Relaxed structures from a DFT study of SiBr3 adsorbed on Mo(111)

They can include metastable forms and reference structures, such as a clean host or a free molecule. Learned potentials proposed many of the starting structures, and made any amorphous part.

A slab (Br3Mo84Si), relaxed in rev-vdW-DF2 with the first 42 atoms held:
88
Lattice="11.7814 0 0 -5.8907 10.203 0 0 0 27.5" pbc="T T F"
Mo 9.257 0.486 6
Mo 1.683 1.943 6
Mo 5.891 3.401 6
Mo -1.683 4.859 6
Mo 2.525 6.316 6
Mo 6.732 7.774 6
Mo -0.841 9.231 6
Mo 6.732 0.972 6.909
Mo -0.841 2.429 6.909
Mo 3.366 3.887 6.909
Mo 7.574 5.344 6.909
Mo 0 6.802 6.909
Mo 4.208 8.26 6.909
Mo -3.366 9.717 6.909
Mo 0 0 7.818
Mo 4.208 1.458 7.818
Mo 8.415 2.915 7.818
Mo 0.842 4.373 7.818
Mo 5.049 5.83 7.818
Mo -2.525 7.288 7.818
Mo 1.683 8.745 7.818
Mo 9.257 0.486 8.727
Mo 1.683 1.943 8.727
Mo 5.891 3.401 8.727
Mo -1.683 4.859 8.727
Mo 2.525 6.316 8.727
Mo 6.732 7.774 8.727
Mo -0.841 9.231 8.727
Mo 6.732 0.972 9.636
Mo -0.841 2.429 9.636
Mo 3.366 3.887 9.636
Mo 7.574 5.344 9.636
Mo 0 6.802 9.636
Mo 4.208 8.26 9.636
Mo -3.366 9.717 9.636
Mo 0 0 10.545
Mo 4.208 1.458 10.545
Mo 8.415 2.915 10.545
Mo 0.842 4.373 10.545
Mo 5.049 5.83 10.545
Mo -2.525 7.288 10.545
Mo 1.683 8.745 10.545
Mo 9.256 0.486 11.472
Mo 1.679 1.939 11.469
Mo 5.895 3.399 11.467
Mo -1.687 4.859 11.466
Mo 2.523 6.321 11.469
Mo 6.734 7.775 11.469
Mo -0.842 9.229 11.469
Mo 3.364 3.882 12.324
Mo 6.725 0.966 12.4
Mo -0.841 2.431 12.401
Mo 7.565 5.344 12.396
Mo -0.001 6.79 12.397
Mo 4.208 8.249 12.4
Mo -3.362 9.718 12.398
Mo 4.196 1.473 13.269
Mo 8.414 2.912 13.297
Mo 0.856 4.368 13.273
Mo 5.033 5.812 13.272
Mo -2.529 7.286 13.295
Mo 1.678 8.746 13.298
Mo 5.881 10.201 13.298
Mo 1.674 1.94 14.238
Mo 5.887 3.396 14.234
Mo 2.518 6.313 14.237
Mo 9.249 0.484 14.288
Mo -1.669 4.852 14.27
Mo 6.71 7.756 14.271
Mo -0.858 9.246 14.274
Mo 6.698 0.976 15.033
Mo -0.829 2.446 15.035
Mo 3.36 3.879 15.012
Mo 7.547 5.343 15.023
Mo 0.001 6.78 15.026
Mo 4.207 8.226 15.033
Mo -3.362 9.732 15.026
Mo 8.413 2.917 15.741
Mo -2.538 7.283 15.737
Mo 1.667 8.746 15.739
Mo 5.88 10.188 15.74
Mo 4.223 1.382 15.854
Mo 0.751 4.386 15.858
Mo 5.091 5.884 15.853
Si 3.336 3.885 17.365
Br 4.026 1.877 18.519
Br 1.252 4.277 18.526
Br 4.714 5.489 18.523

A slab (Br3Mo84Si), relaxed in rev-vdW-DF2 with the first 42 atoms held:
88
Lattice="11.7814 0 0 -5.8907 10.203 0 0 0 27.5" pbc="T T F"
Mo 9.257 0.486 6
Mo 1.683 1.943 6
Mo 5.891 3.401 6
Mo -1.683 4.859 6
Mo 2.525 6.316 6
Mo 6.732 7.774 6
Mo -0.841 9.231 6
Mo 6.732 0.972 6.909
Mo -0.841 2.429 6.909
Mo 3.366 3.887 6.909
Mo 7.574 5.344 6.909
Mo 0 6.802 6.909
Mo 4.208 8.26 6.909
Mo -3.366 9.717 6.909
Mo 0 0 7.818
Mo 4.208 1.458 7.818
Mo 8.415 2.915 7.818
Mo 0.842 4.373 7.818
Mo 5.049 5.83 7.818
Mo -2.525 7.288 7.818
Mo 1.683 8.745 7.818
Mo 9.257 0.486 8.727
Mo 1.683 1.943 8.727
Mo 5.891 3.401 8.727
Mo -1.683 4.859 8.727
Mo 2.525 6.316 8.727
Mo 6.732 7.774 8.727
Mo -0.841 9.231 8.727
Mo 6.732 0.972 9.636
Mo -0.841 2.429 9.636
Mo 3.366 3.887 9.636
Mo 7.574 5.344 9.636
Mo 0 6.802 9.636
Mo 4.208 8.26 9.636
Mo -3.366 9.717 9.636
Mo 0 0 10.545
Mo 4.208 1.458 10.545
Mo 8.415 2.915 10.545
Mo 0.842 4.373 10.545
Mo 5.049 5.83 10.545
Mo -2.525 7.288 10.545
Mo 1.683 8.745 10.545
Mo 9.249 0.487 11.466
Mo 1.682 1.947 11.466
Mo 5.888 3.401 11.469
Mo -1.684 4.856 11.47
Mo 2.528 6.316 11.467
Mo 6.735 7.77 11.464
Mo -0.842 9.232 11.467
Mo 6.724 0.969 12.401
Mo -0.847 2.418 12.382
Mo 3.363 3.891 12.375
Mo 7.572 5.337 12.392
Mo 0.002 6.79 12.396
Mo 4.207 8.258 12.39
Mo -3.365 9.714 12.391
Mo 11.771 0 13.263
Mo 4.199 1.464 13.301
Mo 8.416 2.905 13.305
Mo 0.842 4.368 13.301
Mo 5.04 5.827 13.298
Mo -2.524 7.29 13.295
Mo 1.671 8.746 13.299
Mo 1.67 1.938 14.206
Mo -1.672 4.853 14.243
Mo 9.262 0.483 14.265
Mo 5.894 3.393 14.266
Mo 2.514 6.309 14.27
Mo 6.718 7.784 14.263
Mo -0.845 9.243 14.278
Mo 6.712 0.973 15.039
Mo 3.37 3.897 15.043
Mo 7.576 5.339 15.014
Mo -0.003 6.782 15.031
Mo 4.204 8.263 15.025
Mo -3.377 9.723 15.021
Mo -0.83 2.402 15.055
Mo -2.529 7.285 15.737
Mo 1.673 8.739 15.742
Mo 4.175 1.435 15.787
Mo 8.367 2.918 15.765
Mo 0.844 4.387 15.802
Mo 5.079 5.865 15.752
Mo 5.881 10.138 15.798
Br 2.982 3.207 17.642
Br -0.897 3.364 17.702
Br 0.721 0.15 18.412
Si 0.765 2.348 19.283
